Relaxed structures from a DFT study of MoF5 adsorbed on Si-terminated tetragonal MoSi2(112)

They can include metastable forms and reference structures, such as a clean host or a free molecule. Learned potentials proposed many of the starting structures, and made any amorphous part.

A slab (F5Mo25Si60, net moment 2 μB), relaxed in rev-vdW-DF2 with the first 48 atoms held:
90
Lattice="12.8556 0 0 -3.222 9.6417 0 0 0 25" pbc="T T F"
Si 3.178 3.18 6
Si 9.606 3.18 6
Si -0.039 6.394 6
Si 6.389 6.394 6
Si 3.172 9.608 6
Si 9.6 9.608 6
Si 5.609 2.397 6.673
Si 12.036 2.397 6.673
Si 2.392 5.611 6.673
Si 8.82 5.611 6.673
Si -0.825 8.825 6.673
Si 5.603 8.825 6.673
Mo 1.581 1.583 7.321
Mo 8.009 1.583 7.321
Mo 4.793 4.797 7.321
Mo 11.22 4.797 7.321
Mo 1.576 8.011 7.321
Mo 8.004 8.011 7.321
Si 3.982 0.769 7.968
Si 10.41 0.769 7.968
Si 0.765 3.983 7.968
Si 7.193 3.983 7.968
Si 3.977 7.197 7.968
Si 10.404 7.197 7.968
Si 3.196 3.199 8.641
Si 9.624 3.199 8.641
Si -0.02 6.413 8.641
Si 6.407 6.413 8.641
Si 3.191 9.627 8.641
Si 9.619 9.627 8.641
Mo 5.597 2.385 9.289
Mo 12.024 2.385 9.289
Mo 2.38 5.599 9.289
Mo 8.808 5.599 9.289
Mo -0.836 8.813 9.289
Mo 5.591 8.813 9.289
Si 1.57 1.571 9.937
Si 7.997 1.571 9.937
Si 4.781 4.785 9.937
Si 11.209 4.785 9.937
Si 1.564 7.999 9.937
Si 7.992 7.999 9.937
Si 4 0.787 10.609
Si 10.428 0.787 10.609
Si 0.784 4.001 10.609
Si 7.212 4.001 10.609
Si 3.995 7.215 10.609
Si 10.423 7.215 10.609
Mo 3.192 3.196 11.268
Mo 9.615 3.19 11.26
Mo -0.029 6.404 11.264
Mo 6.396 6.403 11.268
Mo 3.186 9.606 11.267
Mo 9.614 9.614 11.256
Si 5.61 2.403 11.848
Si 12.041 2.405 11.838
Si 2.392 5.621 11.832
Si 8.809 5.611 11.843
Si -0.832 8.838 11.844
Si 5.59 8.827 11.847
Si 1.589 1.571 12.749
Si 8.032 1.553 12.739
Si 4.815 4.792 12.706
Si 11.219 4.779 12.731
Si 1.579 7.989 12.718
Si 8.03 8.001 12.68
Mo 10.461 0.803 13.15
Mo 4.027 0.805 13.167
Mo 0.796 4.02 13.158
Mo 7.244 4.012 13.164
Mo 4.009 7.23 13.222
Mo 10.436 7.234 13.173
Si 9.641 3.145 13.866
Si 3.227 3.151 13.857
Si -0.005 6.346 13.859
Si 3.2 9.554 13.861
Si 9.636 9.576 13.859
Si 6.352 6.253 14.091
Si 5.883 2.248 14.32
Si -0.652 2.33 14.294
Si 8.966 5.552 14.303
Si 5.99 8.643 14.333
Si -0.579 8.703 14.31
Si 2.581 5.471 14.357
F 5.807 5.935 15.72
F 2.531 5.662 16.08
Mo 3.991 7.28 16.086
F 5.565 8.704 16.07
F 2.605 8.449 16.577
F 4.498 6.519 17.731

A slab (F5Mo25Si60, net moment 2.7 μB), relaxed in rev-vdW-DF2 with the first 48 atoms held:
90
Lattice="12.8556 0 0 -3.222 9.6417 0 0 0 25" pbc="T T F"
Si 3.178 3.18 6
Si 9.606 3.18 6
Si -0.039 6.394 6
Si 6.389 6.394 6
Si 3.172 9.608 6
Si 9.6 9.608 6
Si 5.609 2.397 6.673
Si 12.036 2.397 6.673
Si 2.392 5.611 6.673
Si 8.82 5.611 6.673
Si -0.825 8.825 6.673
Si 5.603 8.825 6.673
Mo 1.581 1.583 7.321
Mo 8.009 1.583 7.321
Mo 4.793 4.797 7.321
Mo 11.22 4.797 7.321
Mo 1.576 8.011 7.321
Mo 8.004 8.011 7.321
Si 3.982 0.769 7.968
Si 10.41 0.769 7.968
Si 0.765 3.983 7.968
Si 7.193 3.983 7.968
Si 3.977 7.197 7.968
Si 10.404 7.197 7.968
Si 3.196 3.199 8.641
Si 9.624 3.199 8.641
Si -0.02 6.413 8.641
Si 6.407 6.413 8.641
Si 3.191 9.627 8.641
Si 9.619 9.627 8.641
Mo 5.597 2.385 9.289
Mo 12.024 2.385 9.289
Mo 2.38 5.599 9.289
Mo 8.808 5.599 9.289
Mo -0.836 8.813 9.289
Mo 5.591 8.813 9.289
Si 1.57 1.571 9.937
Si 7.997 1.571 9.937
Si 4.781 4.785 9.937
Si 11.209 4.785 9.937
Si 1.564 7.999 9.937
Si 7.992 7.999 9.937
Si 4 0.787 10.609
Si 10.428 0.787 10.609
Si 0.784 4.001 10.609
Si 7.212 4.001 10.609
Si 3.995 7.215 10.609
Si 10.423 7.215 10.609
Mo 3.187 3.187 11.262
Mo 9.619 3.192 11.269
Mo -0.026 6.399 11.262
Mo 6.399 6.402 11.264
Mo 3.188 9.615 11.257
Mo 9.61 9.615 11.266
Si 5.616 2.409 11.839
Si 12.011 2.412 11.842
Si 2.381 5.608 11.846
Si 8.826 5.617 11.836
Si 5.597 8.834 11.848
Si -0.856 8.825 11.853
Si 1.651 1.538 12.67
Si 8.018 1.569 12.742
Si 4.797 4.782 12.747
Si 11.252 4.788 12.704
Si 1.6 7.993 12.671
Si 8.021 7.99 12.662
Mo 4.04 0.795 13.147
Mo 10.439 0.785 13.175
Mo 0.819 4.01 13.166
Mo 7.232 4.021 13.162
Mo -2.408 7.231 13.171
Mo 4.003 7.227 13.173
Si 3.217 3.135 13.865
Si 9.66 3.116 13.872
Si 6.442 6.346 13.863
Si 3.205 9.565 13.858
Si -0.105 6.222 14.115
Si -0.333 2.039 14.205
Si 9.431 9.319 14.183
Si 5.792 2.319 14.288
Si 2.52 5.553 14.301
Si -0.429 8.615 14.318
Si 5.834 8.688 14.309
Si 9.094 5.44 14.354
F -0.677 5.906 15.889
F 9.191 8.877 15.955
F 9.108 5.645 16.091
Mo -2.286 7.249 16.067
F -0.757 8.707 16.073
F -2.32 7.16 17.983

A slab (F5Mo25Si60, net moment 2 μB), relaxed in rev-vdW-DF2 with the first 48 atoms held:
90
Lattice="12.8556 0 0 -3.222 9.6417 0 0 0 25" pbc="T T F"
Si 3.178 3.18 6
Si 9.606 3.18 6
Si -0.039 6.394 6
Si 6.389 6.394 6
Si 3.172 9.608 6
Si 9.6 9.608 6
Si 5.609 2.397 6.673
Si 12.036 2.397 6.673
Si 2.392 5.611 6.673
Si 8.82 5.611 6.673
Si -0.825 8.825 6.673
Si 5.603 8.825 6.673
Mo 1.581 1.583 7.321
Mo 8.009 1.583 7.321
Mo 4.793 4.797 7.321
Mo 11.22 4.797 7.321
Mo 1.576 8.011 7.321
Mo 8.004 8.011 7.321
Si 3.982 0.769 7.968
Si 10.41 0.769 7.968
Si 0.765 3.983 7.968
Si 7.193 3.983 7.968
Si 3.977 7.197 7.968
Si 10.404 7.197 7.968
Si 3.196 3.199 8.641
Si 9.624 3.199 8.641
Si -0.02 6.413 8.641
Si 6.407 6.413 8.641
Si 3.191 9.627 8.641
Si 9.619 9.627 8.641
Mo 5.597 2.385 9.289
Mo 12.024 2.385 9.289
Mo 2.38 5.599 9.289
Mo 8.808 5.599 9.289
Mo -0.836 8.813 9.289
Mo 5.591 8.813 9.289
Si 1.57 1.571 9.937
Si 7.997 1.571 9.937
Si 4.781 4.785 9.937
Si 11.209 4.785 9.937
Si 1.564 7.999 9.937
Si 7.992 7.999 9.937
Si 4 0.787 10.609
Si 10.428 0.787 10.609
Si 0.784 4.001 10.609
Si 7.212 4.001 10.609
Si 3.995 7.215 10.609
Si 10.423 7.215 10.609
Mo 3.192 3.178 11.267
Mo 9.62 3.186 11.256
Mo -0.025 6.409 11.267
Mo 6.398 6.404 11.26
Mo 3.18 9.617 11.268
Mo 9.61 9.617 11.264
Si 5.595 2.399 11.847
Si 12.029 2.41 11.844
Si 2.394 5.617 11.848
Si 8.825 5.618 11.838
Si -0.824 8.834 11.833
Si 5.593 8.825 11.843
Si 1.585 1.56 12.718
Si 8.036 1.573 12.68
Si 4.816 4.767 12.74
Si 11.228 4.785 12.75
Si 1.599 8.006 12.706
Si 8.002 7.992 12.731
Mo 4.015 0.802 13.222
Mo 10.442 0.806 13.173
Mo 0.81 4.019 13.167
Mo 7.245 4.017 13.15
Mo 4.027 7.226 13.164
Mo 10.435 7.234 13.157
Si 3.206 3.126 13.861
Si 9.642 3.149 13.859
Si 0.01 6.364 13.857
Si 6.424 6.36 13.865
Si 9.634 9.559 13.859
Si 3.136 9.469 14.091
Si 5.993 2.217 14.332
Si -0.573 2.274 14.31
Si 2.667 5.462 14.32
Si 8.986 5.545 14.294
Si 5.75 8.765 14.303
Si -0.636 8.684 14.358
F 2.59 9.151 15.719
Mo 3.995 0.852 16.086
F 5.568 2.277 16.07
F -0.685 8.876 16.081
F 2.605 2.018 16.575
F 4.503 0.092 17.732

A slab (F5Mo25Si60, net moment 2 μB), relaxed in rev-vdW-DF2 with the first 48 atoms held:
90
Lattice="12.8556 0 0 -3.222 9.6417 0 0 0 25" pbc="T T F"
Si 3.178 3.18 6
Si 9.606 3.18 6
Si -0.039 6.394 6
Si 6.389 6.394 6
Si 3.172 9.608 6
Si 9.6 9.608 6
Si 5.609 2.397 6.673
Si 12.036 2.397 6.673
Si 2.392 5.611 6.673
Si 8.82 5.611 6.673
Si -0.825 8.825 6.673
Si 5.603 8.825 6.673
Mo 1.581 1.583 7.321
Mo 8.009 1.583 7.321
Mo 4.793 4.797 7.321
Mo 11.22 4.797 7.321
Mo 1.576 8.011 7.321
Mo 8.004 8.011 7.321
Si 3.982 0.769 7.968
Si 10.41 0.769 7.968
Si 0.765 3.983 7.968
Si 7.193 3.983 7.968
Si 3.977 7.197 7.968
Si 10.404 7.197 7.968
Si 3.196 3.199 8.641
Si 9.624 3.199 8.641
Si -0.02 6.413 8.641
Si 6.407 6.413 8.641
Si 3.191 9.627 8.641
Si 9.619 9.627 8.641
Mo 5.597 2.385 9.289
Mo 12.024 2.385 9.289
Mo 2.38 5.599 9.289
Mo 8.808 5.599 9.289
Mo -0.836 8.813 9.289
Mo 5.591 8.813 9.289
Si 1.57 1.571 9.937
Si 7.997 1.571 9.937
Si 4.781 4.785 9.937
Si 11.209 4.785 9.937
Si 1.564 7.999 9.937
Si 7.992 7.999 9.937
Si 4 0.787 10.609
Si 10.428 0.787 10.609
Si 0.784 4.001 10.609
Si 7.212 4.001 10.609
Si 3.995 7.215 10.609
Si 10.423 7.215 10.609
Mo 3.192 3.187 11.259
Mo 9.618 3.179 11.264
Mo -0.031 6.401 11.26
Mo 6.403 6.409 11.265
Mo 3.186 9.615 11.264
Mo 9.606 9.619 11.273
Si 5.607 2.406 11.847
Si 12.018 2.405 11.838
Si 2.393 5.62 11.84
Si 8.81 5.613 11.832
Si -0.82 8.826 11.842
Si 5.605 8.836 11.834
Si 1.604 1.579 12.71
Si 8.034 1.564 12.71
Si 11.246 4.747 12.727
Si 4.801 4.777 12.729
Si 1.586 7.993 12.735
Si 8.027 7.982 12.728
Mo 4.02 0.804 13.171
Mo 10.465 0.797 13.229
Mo 0.815 4.018 13.159
Mo 7.232 4.014 13.162
Mo -2.4 7.229 13.163
Mo 4.014 7.231 13.159
Si 3.22 3.138 13.867
Si 0.001 6.342 13.861
Si 6.44 6.328 13.858
Si -3.196 9.56 13.86
Si 3.227 9.56 13.863
Si 9.545 3.022 14.083
Si 9.179 5.393 14.247
Si 5.864 2.265 14.312
Si 2.608 5.512 14.294
Si -0.613 8.718 14.306
Si -0.522 2.286 14.353
Si 5.862 8.628 14.35
F 9.321 2.595 15.752
Mo 10.561 0.691 16.105
F 12.084 2.166 16.115
F 5.831 8.769 16.078
F 8.551 8.964 16.533
F 9.697 1.139 17.712

A slab (F5Mo25Si60, net moment 0.5 μB), relaxed in rev-vdW-DF2 with the first 48 atoms held:
90
Lattice="12.8556 0 0 -3.222 9.6417 0 0 0 25" pbc="T T F"
Si 3.178 3.18 6
Si 9.606 3.18 6
Si -0.039 6.394 6
Si 6.389 6.394 6
Si 3.172 9.608 6
Si 9.6 9.608 6
Si 5.609 2.397 6.673
Si 12.036 2.397 6.673
Si 2.392 5.611 6.673
Si 8.82 5.611 6.673
Si -0.825 8.825 6.673
Si 5.603 8.825 6.673
Mo 1.581 1.583 7.321
Mo 8.009 1.583 7.321
Mo 4.793 4.797 7.321
Mo 11.22 4.797 7.321
Mo 1.576 8.011 7.321
Mo 8.004 8.011 7.321
Si 3.982 0.769 7.968
Si 10.41 0.769 7.968
Si 0.765 3.983 7.968
Si 7.193 3.983 7.968
Si 3.977 7.197 7.968
Si 10.404 7.197 7.968
Si 3.196 3.199 8.641
Si 9.624 3.199 8.641
Si -0.02 6.413 8.641
Si 6.407 6.413 8.641
Si 3.191 9.627 8.641
Si 9.619 9.627 8.641
Mo 5.597 2.385 9.289
Mo 12.024 2.385 9.289
Mo 2.38 5.599 9.289
Mo 8.808 5.599 9.289
Mo -0.836 8.813 9.289
Mo 5.591 8.813 9.289
Si 1.57 1.571 9.937
Si 7.997 1.571 9.937
Si 4.781 4.785 9.937
Si 11.209 4.785 9.937
Si 1.564 7.999 9.937
Si 7.992 7.999 9.937
Si 4 0.787 10.609
Si 10.428 0.787 10.609
Si 0.784 4.001 10.609
Si 7.212 4.001 10.609
Si 3.995 7.215 10.609
Si 10.423 7.215 10.609
Mo 3.185 3.184 11.247
Mo 9.619 3.188 11.263
Mo -0.025 6.405 11.262
Mo 6.4 6.401 11.258
Mo 3.186 9.62 11.274
Mo 9.612 9.615 11.264
Si 12.035 2.406 11.848
Si 2.376 5.618 11.829
Si 8.823 5.622 11.84
Si -0.818 8.833 11.838
Si 5.608 8.826 11.842
Si 5.59 2.394 11.879
Si 1.617 1.57 12.715
Si 8.022 1.588 12.713
Si 4.816 4.754 12.697
Si 11.232 4.78 12.737
Si 1.59 7.979 12.749
Si 8.012 7.993 12.743
Mo 4.03 0.79 13.176
Mo 10.445 0.801 13.171
Mo 0.808 4.013 13.174
Mo 7.236 4.02 13.159
Mo -2.407 7.236 13.167
Mo 4.031 7.225 13.162
Si 9.637 3.135 13.87
Si 6.428 6.35 13.859
Si 0.004 6.351 13.861
Si 3.201 9.577 13.871
Si 9.653 9.559 13.862
Si 3.119 2.991 14.143
Si 2.754 5.381 14.228
Si -0.565 2.26 14.307
Si 9.022 5.518 14.292
Si 5.78 8.736 14.305
Si 5.744 2.402 14.383
Si -0.57 8.706 14.38
F 3.088 2.641 15.829
F -0.499 8.926 16.022
Mo 4.709 0.866 16.076
F 2.239 8.803 16.354
F 6.204 1.613 17.004
F 3.733 1.065 17.652
